Relaxed structures from a DFT study of interstitial Zn at the As core of the 30° Shockley partial in GaAs (F-43m)

They can include metastable forms and reference structures, such as a clean host or a free molecule. Learned potentials proposed many of the starting structures, and made any amorphous part.

The defect in the dipole's cell (As288Ga288Zn, charge +2), relaxed in r2SCAN:
577
Lattice="21.4436 -19.6645 0.9696 20.3312 19.6645 -0.8532 0 0 16.0337" pbc="T T T"
As 12.496 9.454 -0.361
Ga 28.727 10.217 -0.287
As 17.217 6.126 -0.203
As 24.157 6.12 -0.152
Ga 19.545 6.947 -0.153
Ga 26.464 6.933 -0.205
As 19.498 9.397 -0.164
As 26.43 9.384 -0.209
Ga 14.85 10.236 -0.243
Ga 21.819 10.209 -0.157
As 14.861 12.688 -0.205
Ga 24.121 13.473 -0.151
As 21.918 2.85 -0.072
Ga 17.285 3.674 -0.116
Ga 24.225 3.669 -0.098
As 21.81 12.662 -0.122
Ga 17.198 13.495 -0.133
As 24.137 15.928 -0.076
Ga 22.03 0.398 0.046
As 17.254 15.947 -0.046
Ga 19.586 16.778 -0.02
As 12.984 -0.464 0.125
Ga 15.236 0.396 0.054
Ga 26.857 -2.854 0.236
Ga 12.99 -2.939 0.291
As 31.642 -3.581 0.394
Ga 10.731 -6.316 0.471
Ga 31.618 -6.057 0.493
As 10.756 -3.901 0.477
As 8.393 -7.012 0.596
Ga 6.099 -2.914 0.718
Ga 34 -2.804 0.861
As 6.136 -0.436 0.858
Ga 3.896 0.435 0.966
As 41.225 -0.424 1.099
Ga 38.934 0.411 1.16
As 4.203 2.882 1.205
As 34.162 -0.365 1.278
Ga 6.551 3.684 1.265
As 6.595 6.14 1.366
Ga 34.489 3.744 1.505
As 34.526 6.186 1.536
Ga 8.895 6.982 1.544
Zn 11.4 5.278 1.599
Ga 11.322 10.278 1.623
As 11.392 2.762 1.655
As 32.19 2.992 1.675
As 13.751 6.149 1.735
Ga 29.912 6.99 1.671
As 29.893 9.43 1.694
As 9.573 -0.621 1.761
Ga 13.825 3.615 1.807
As 27.625 6.131 1.79
Ga 16.166 6.997 1.81
As 16.009 9.429 1.787
As 22.969 9.389 1.843
Ga 18.352 10.226 1.84
Ga 25.28 10.199 1.804
As 25.267 12.651 1.835
As 18.444 2.851 1.911
As 25.385 2.854 1.911
Ga 20.761 3.671 1.921
Ga 27.683 3.676 1.85
As 20.691 6.123 1.863
Ga 23.007 6.937 1.854
As 18.346 12.677 1.876
Ga 20.67 13.489 1.894
As 23.22 -0.42 2.048
As 30.042 -0.408 1.955
Ga 25.522 0.402 2.009
As 20.711 15.944 1.977
Ga 23.027 16.771 1.958
As 16.287 -0.423 2.117
Ga 11.798 0.258 2.101
Ga 18.588 0.4 2.071
As 18.728 -16.79 2.209
Ga 21.036 -15.957 2.176
As 21.042 -3.686 2.191
Ga 16.414 -2.881 2.22
Ga 23.354 -2.87 2.192
As 21.1 -13.503 2.251
Ga 16.496 -12.672 2.312
Ga 23.413 -12.679 2.261
As 16.5 -10.223 2.336
As 23.44 -10.225 2.289
Ga 18.806 -9.407 2.291
Ga 25.756 -9.403 2.331
As 18.787 -6.955 2.275
As 25.76 -6.951 2.305
Ga 21.096 -6.138 2.258
As 14.12 -3.712 2.311
As 28.049 -3.674 2.284
Ga 30.37 -2.818 2.32
Ga 14.156 -6.17 2.354
Ga 28.082 -6.125 2.377
Ga 9.558 -3.024 2.412
Ga 32.17 0.653 2.377
As 30.441 -10.228 2.483
Ga 11.877 -9.449 2.467
As 11.862 -7.004 2.497
As 32.793 -6.921 2.536
Ga 7.238 -6.208 2.615
As 7.252 -3.759 2.67
Ga 35.14 -6.141 2.759
As 35.192 -3.688 2.843
Ga 7.471 0.397 2.753
Ga 37.55 -2.887 2.937
As 2.831 -0.427 2.976
Ga 0.546 0.419 3.035
As 37.791 -0.436 3.146
Ga 35.507 0.366 3.243
As 7.757 2.816 3.26
As 35.616 2.854 3.46
As 10.136 6.063 3.626
Ga 33.379 6.984 3.561
Ga 10.118 3.502 3.666
Ga 31.085 3.844 3.689
As 31.051 6.258 3.68
As 12.496 9.436 3.652
Ga 28.741 10.217 3.719
As 28.842 2.859 3.842
As 17.212 6.121 3.85
Ga 26.472 6.945 3.8
Ga 12.536 6.984 3.77
As 19.5 9.397 3.848
As 26.436 9.396 3.798
Ga 14.842 10.237 3.792
As 14.851 12.692 3.809
As 14.946 2.841 3.875
As 21.922 2.852 3.936
Ga 17.281 3.664 3.897
Ga 24.227 3.67 3.909
As 24.165 6.123 3.856
Ga 19.542 6.946 3.864
Ga 21.822 10.212 3.852
As 21.822 12.667 3.885
Ga 17.188 13.495 3.885
Ga 24.136 13.483 3.857
As 24.181 15.943 3.93
Ga 22.067 0.402 4.044
Ga 28.914 0.38 3.98
As 17.236 15.947 3.975
Ga 19.564 16.776 3.995
As 19.771 -0.42 4.067
As 26.627 -0.421 4.058
Ga 15.081 0.388 4.097
As 22.178 -16.783 4.174
Ga 17.576 -15.965 4.231
Ga 24.5 -15.951 4.188
As 17.58 -3.694 4.221
As 24.528 -3.689 4.22
Ga 19.881 -2.873 4.187
As 12.756 -0.454 4.238
As 17.636 -13.507 4.299
As 24.57 -13.496 4.27
Ga 19.942 -12.683 4.264
Ga 26.888 -12.668 4.335
As 19.96 -10.227 4.293
As 26.937 -10.213 4.35
Ga 22.272 -9.407 4.29
As 15.328 -6.969 4.343
As 22.26 -6.954 4.271
Ga 17.63 -6.148 4.282
Ga 24.577 -6.14 4.295
Ga 12.946 -2.914 4.309
Ga 26.845 -2.863 4.253
As 13.05 -10.245 4.439
Ga 15.348 -9.418 4.352
As 29.293 -6.922 4.408
As 31.659 -3.579 4.399
Ga 29.26 -9.387 4.461
Ga 10.673 -6.154 4.489
Ga 31.625 -6.055 4.503
As 10.638 -3.668 4.503
As 8.386 -6.998 4.604
Ga 6.167 -2.914 4.724
As 6.41 -0.447 4.824
Ga 34.041 -2.842 4.855
Ga 4.082 0.412 4.939
Ga 32.256 0.649 4.86
As 41.152 -0.425 5.128
Ga 38.864 0.415 5.202
As 4.237 2.871 5.204
As 34.38 -0.432 5.274
Ga 6.576 3.672 5.275
As 6.629 6.137 5.361
Ga 34.51 3.75 5.484
As 34.534 6.19 5.544
As 32.228 2.972 5.638
Ga 8.926 6.982 5.648
Ga 11.331 10.278 5.64
As 11.39 2.771 5.732
Ga 29.906 7 5.71
As 29.891 9.437 5.715
Ga 13.727 3.643 5.831
Ga 27.674 3.68 5.828
As 13.696 6.107 5.765
As 27.62 6.135 5.799
Ga 16.029 6.952 5.829
As 16.007 9.403 5.798
Ga 18.341 10.215 5.849
Ga 25.277 10.193 5.814
As 25.26 12.643 5.85
As 30.243 -0.35 5.949
As 18.446 2.854 5.923
As 25.377 2.854 5.92
Ga 20.761 3.67 5.929
As 20.692 6.122 5.875
Ga 23.007 6.935 5.86
As 22.967 9.386 5.852
As 18.348 12.668 5.881
Ga 20.67 13.488 5.897
Ga 18.605 0.403 6.046
Ga 25.484 0.402 6.048
As 20.718 15.943 5.974
Ga 23.033 16.777 5.951
As 16.313 -0.428 6.072
As 23.193 -0.423 6.077
As 18.713 -16.788 6.221
Ga 21.025 -15.955 6.188
As 21.039 -3.687 6.207
Ga 16.416 -2.884 6.215
Ga 23.349 -2.872 6.205
As 21.094 -13.5 6.262
Ga 16.501 -12.669 6.319
Ga 23.407 -12.671 6.273
As 16.501 -10.22 6.349
As 23.441 -10.217 6.298
Ga 18.807 -9.406 6.303
Ga 25.761 -9.396 6.345
As 18.785 -6.954 6.29
As 25.769 -6.942 6.314
Ga 21.094 -6.139 6.27
As 14.124 -3.719 6.295
As 28.073 -3.654 6.288
Ga 30.399 -2.78 6.319
Ga 11.613 0.363 6.297
Ga 11.877 -9.452 6.442
As 11.866 -7.009 6.439
Ga 14.162 -6.174 6.35
Ga 28.094 -6.112 6.384
As 30.449 -10.23 6.487
As 32.79 -6.92 6.547
Ga 7.23 -6.223 6.634
Ga 9.522 -3.022 6.628
As 7.225 -3.78 6.716
Ga 35.134 -6.138 6.781
As 35.177 -3.684 6.879
As 2.868 -0.419 6.914
Ga 37.529 -2.875 6.959
Ga 0.578 0.42 6.991
Ga 7.345 0.426 6.95
As 37.707 -0.418 7.202
As 9.507 -0.626 7.262
Ga 35.411 0.444 7.334
As 7.748 2.849 7.29
As 35.599 2.9 7.48
Ga 10.128 3.595 7.636
As 10.161 6.08 7.611
Ga 33.372 6.989 7.567
Ga 31.087 3.725 7.675
As 31.071 6.177 7.678
Ga 12.491 6.954 7.723
As 12.499 9.419 7.661
Ga 28.726 10.217 7.731
As 28.815 2.883 7.84
As 17.206 6.134 7.84
Ga 26.464 6.933 7.812
As 26.43 9.384 7.808
Ga 14.838 10.228 7.791
As 14.86 12.683 7.813
Ga 29 0.44 7.913
As 14.951 2.849 7.859
As 21.917 2.85 7.948
Ga 17.268 3.683 7.902
Ga 24.224 3.669 7.92
As 24.157 6.12 7.867
Ga 19.53 6.946 7.87
As 19.496 9.397 7.856
Ga 21.815 10.208 7.86
As 21.809 12.661 7.895
Ga 17.194 13.493 7.887
Ga 24.119 13.473 7.866
As 24.137 15.928 7.941
As 26.7 -0.408 8.034
As 17.254 15.946 7.971
Ga 19.584 16.778 7.998
As 19.727 -0.417 8.086
Ga 15.217 0.407 8.075
Ga 22.03 0.398 8.064
As 22.187 -16.784 8.172
Ga 17.576 -15.96 8.247
Ga 24.509 -15.954 8.184
As 17.563 -3.689 8.233
As 24.538 -3.681 8.226
Ga 19.867 -2.869 8.197
As 12.973 -0.465 8.169
As 17.635 -13.503 8.311
As 24.579 -13.498 8.266
Ga 19.942 -12.681 8.275
Ga 26.904 -12.683 8.337
As 19.963 -10.226 8.302
Ga 22.274 -9.404 8.3
As 22.267 -6.951 8.28
Ga 17.617 -6.144 8.293
Ga 24.584 -6.134 8.302
Ga 12.986 -2.931 8.311
Ga 26.857 -2.854 8.253
As 13.028 -10.225 8.447
As 26.942 -10.223 8.355
Ga 15.336 -9.418 8.362
As 15.312 -6.965 8.356
As 29.29 -6.926 8.416
As 31.643 -3.58 8.411
Ga 29.267 -9.393 8.472
Ga 10.73 -6.316 8.489
Ga 31.62 -6.056 8.513
As 10.757 -3.904 8.496
As 8.393 -7.013 8.613
Ga 6.098 -2.909 8.736
Ga 34.001 -2.803 8.878
As 6.135 -0.432 8.876
Ga 3.897 0.44 8.982
As 41.224 -0.424 9.115
Ga 38.934 0.412 9.177
As 4.211 2.884 9.22
As 34.163 -0.364 9.295
Ga 6.563 3.689 9.28
As 6.626 6.147 9.382
Ga 34.489 3.745 9.522
As 34.526 6.186 9.553
Ga 8.961 6.947 9.563
Ga 11.323 10.272 9.632
As 11.425 2.806 9.692
As 32.19 2.993 9.692
As 13.695 6.134 9.739
Ga 29.912 6.99 9.689
As 29.893 9.43 9.711
As 9.58 -0.629 9.785
Ga 13.739 3.677 9.815
As 27.625 6.131 9.807
Ga 16.027 6.955 9.824
As 16.008 9.407 9.803
Ga 25.277 10.197 9.821
As 18.435 2.856 9.928
As 25.384 2.854 9.928
Ga 20.752 3.671 9.938
Ga 27.683 3.675 9.867
As 20.687 6.123 9.88
Ga 23.002 6.936 9.87
As 22.967 9.387 9.86
Ga 18.337 10.22 9.857
As 25.265 12.649 9.851
As 18.345 12.672 9.892
Ga 20.666 13.488 9.91
As 30.042 -0.407 9.972
Ga 25.522 0.403 10.026
As 20.711 15.943 9.994
Ga 23.026 16.771 9.974
As 16.279 -0.418 10.134
As 23.22 -0.42 10.066
Ga 11.76 0.388 10.095
Ga 18.579 0.407 10.088
As 18.727 -16.79 10.225
Ga 21.034 -15.957 10.191
As 21.042 -3.685 10.209
Ga 16.409 -2.874 10.237
Ga 23.354 -2.869 10.209
As 21.1 -13.503 10.267
Ga 16.495 -12.672 10.329
Ga 23.414 -12.679 10.275
As 23.441 -10.225 10.305
Ga 18.806 -9.407 10.309
Ga 25.759 -9.404 10.346
As 18.787 -6.955 10.293
As 25.761 -6.951 10.322
Ga 21.096 -6.137 10.275
As 14.118 -3.71 10.328
As 28.05 -3.673 10.3
Ga 30.371 -2.817 10.336
As 16.5 -10.222 10.354
Ga 14.155 -6.167 10.372
Ga 28.083 -6.125 10.392
Ga 9.555 -3.021 10.427
Ga 32.17 0.654 10.394
As 30.445 -10.247 10.497
Ga 11.877 -9.448 10.484
As 11.862 -7.004 10.514
As 32.793 -6.924 10.551
Ga 7.236 -6.209 10.631
As 7.25 -3.763 10.685
Ga 35.138 -6.141 10.774
Ga 7.49 0.403 10.759
As 35.192 -3.688 10.86
Ga 37.549 -2.887 10.954
As 2.829 -0.427 10.99
Ga 0.545 0.419 11.052
As 37.791 -0.436 11.163
Ga 35.508 0.367 11.26
As 7.785 2.823 11.267
As 35.616 2.854 11.477
Ga 10.149 3.579 11.604
As 10.172 6.069 11.587
Ga 33.379 6.984 11.578
Ga 31.086 3.844 11.706
As 31.051 6.258 11.697
Ga 12.494 6.953 11.702
As 12.499 9.419 11.66
Ga 28.74 10.217 11.735
As 17.199 6.127 11.839
Ga 26.471 6.944 11.817
As 26.436 9.395 11.814
Ga 14.835 10.235 11.79
As 14.851 12.691 11.823
As 14.929 2.852 11.858
As 28.843 2.859 11.859
Ga 17.259 3.673 11.911
Ga 24.225 3.669 11.926
As 24.165 6.123 11.871
Ga 19.525 6.943 11.875
As 19.497 9.396 11.861
Ga 21.817 10.211 11.868
As 21.821 12.666 11.901
Ga 17.186 13.494 11.898
Ga 24.135 13.483 11.873
As 24.18 15.942 11.946
Ga 28.914 0.38 11.997
As 21.921 2.852 11.95
As 17.236 15.947 11.991
Ga 19.564 16.776 12.011
As 19.769 -0.419 12.08
As 26.628 -0.421 12.074
Ga 15.058 0.404 12.105
Ga 22.065 0.402 12.06
As 22.176 -16.784 12.188
Ga 17.576 -15.965 12.248
Ga 24.498 -15.951 12.196
As 17.578 -3.693 12.236
As 24.528 -3.689 12.236
Ga 19.879 -2.871 12.203
As 12.734 -0.442 12.215
As 17.636 -13.507 12.316
As 24.571 -13.497 12.283
Ga 19.943 -12.683 12.28
Ga 26.892 -12.672 12.334
As 19.96 -10.227 12.309
Ga 22.272 -9.407 12.305
As 22.26 -6.954 12.288
Ga 17.629 -6.146 12.298
Ga 24.578 -6.14 12.31
Ga 12.939 -2.896 12.319
Ga 26.845 -2.863 12.269
As 26.939 -10.215 12.364
Ga 15.347 -9.417 12.37
As 15.327 -6.967 12.36
As 29.293 -6.92 12.422
As 31.659 -3.577 12.415
As 13.049 -10.245 12.456
Ga 29.265 -9.386 12.461
Ga 10.672 -6.152 12.505
Ga 31.625 -6.054 12.513
As 10.637 -3.669 12.517
As 8.385 -6.998 12.62
Ga 6.167 -2.913 12.735
As 6.409 -0.446 12.827
Ga 34.041 -2.841 12.87
Ga 32.257 0.649 12.877
Ga 4.082 0.411 12.951
As 41.153 -0.425 13.145
Ga 38.864 0.415 13.219
As 4.232 2.87 13.214
As 34.381 -0.431 13.291
Ga 6.569 3.671 13.25
As 6.614 6.136 13.376
Ga 8.915 6.993 13.448
Ga 34.511 3.75 13.501
As 34.534 6.189 13.561
Ga 11.329 10.28 13.622
As 11.387 2.776 13.701
As 32.229 2.972 13.655
As 13.695 6.107 13.724
Ga 29.906 7 13.727
As 29.891 9.437 13.731
Ga 13.722 3.645 13.82
Ga 27.674 3.681 13.845
As 27.62 6.135 13.816
Ga 16.029 6.953 13.819
As 16.006 9.404 13.803
Ga 25.277 10.194 13.83
As 18.445 2.855 13.929
As 25.377 2.854 13.936
Ga 20.76 3.67 13.944
As 20.692 6.122 13.882
Ga 23.006 6.935 13.874
As 22.966 9.386 13.867
Ga 18.34 10.216 13.861
As 25.26 12.644 13.866
As 18.348 12.668 13.895
Ga 20.671 13.488 13.913
As 30.244 -0.35 13.966
As 20.719 15.943 13.991
Ga 23.034 16.776 13.967
As 16.309 -0.426 14.073
As 23.193 -0.423 14.092
Ga 18.602 0.404 14.058
Ga 25.484 0.402 14.065
As 18.713 -16.788 14.238
Ga 21.026 -15.955 14.204
As 21.039 -3.687 14.222
Ga 16.414 -2.882 14.229
Ga 23.349 -2.872 14.221
As 21.094 -13.5 14.277
Ga 16.502 -12.669 14.336
Ga 23.406 -12.671 14.285
As 23.441 -10.218 14.313
Ga 18.807 -9.406 14.319
As 18.785 -6.954 14.306
As 25.769 -6.942 14.33
Ga 21.094 -6.139 14.286
As 14.121 -3.714 14.302
As 28.073 -3.654 14.305
Ga 30.399 -2.78 14.334
Ga 11.617 0.369 14.28
As 16.502 -10.22 14.366
Ga 25.76 -9.396 14.354
Ga 14.16 -6.171 14.365
Ga 28.094 -6.112 14.398
As 30.444 -10.223 14.502
Ga 11.877 -9.451 14.459
As 11.865 -7.008 14.455
As 32.79 -6.918 14.561
Ga 7.231 -6.221 14.649
Ga 9.523 -3.021 14.64
As 7.225 -3.778 14.73
Ga 35.134 -6.137 14.792
As 35.177 -3.683 14.895
As 2.87 -0.42 14.929
Ga 37.529 -2.875 14.974
Ga 0.579 0.419 15.008
Ga 7.34 0.408 14.955
As 37.707 -0.418 15.219
As 9.516 -0.619 15.272
As 7.701 2.84 15.293
Ga 35.411 0.443 15.351
As 35.6 2.899 15.498
Ga 10.066 3.558 15.556
As 10.131 6.099 15.59
Ga 33.372 6.989 15.584
Ga 31.087 3.724 15.692
As 31.071 6.176 15.694
Ga 12.54 7.01 15.654
As 14.963 2.841 15.843
Ga 29 0.44 15.93
As 28.815 2.883 15.857
As 19.727 -0.419 16.098
As 26.7 -0.409 16.05
As 22.187 -16.785 16.189
Ga 24.509 -15.954 16.196
As 17.562 -3.689 16.247
As 24.538 -3.682 16.243
Ga 19.867 -2.871 16.213
Ga 17.577 -15.96 16.264
As 17.636 -13.503 16.327
As 24.572 -13.499 16.283
Ga 19.943 -12.681 16.292
Ga 26.891 -12.677 16.343
As 19.964 -10.226 16.318
Ga 22.275 -9.405 16.315
As 22.267 -6.952 16.296
Ga 17.617 -6.145 16.308
Ga 24.584 -6.134 16.317
As 26.936 -10.221 16.371
Ga 15.336 -9.417 16.378
As 15.312 -6.964 16.371
As 29.288 -6.924 16.433
As 13.028 -10.225 16.464
Ga 29.257 -9.39 16.48
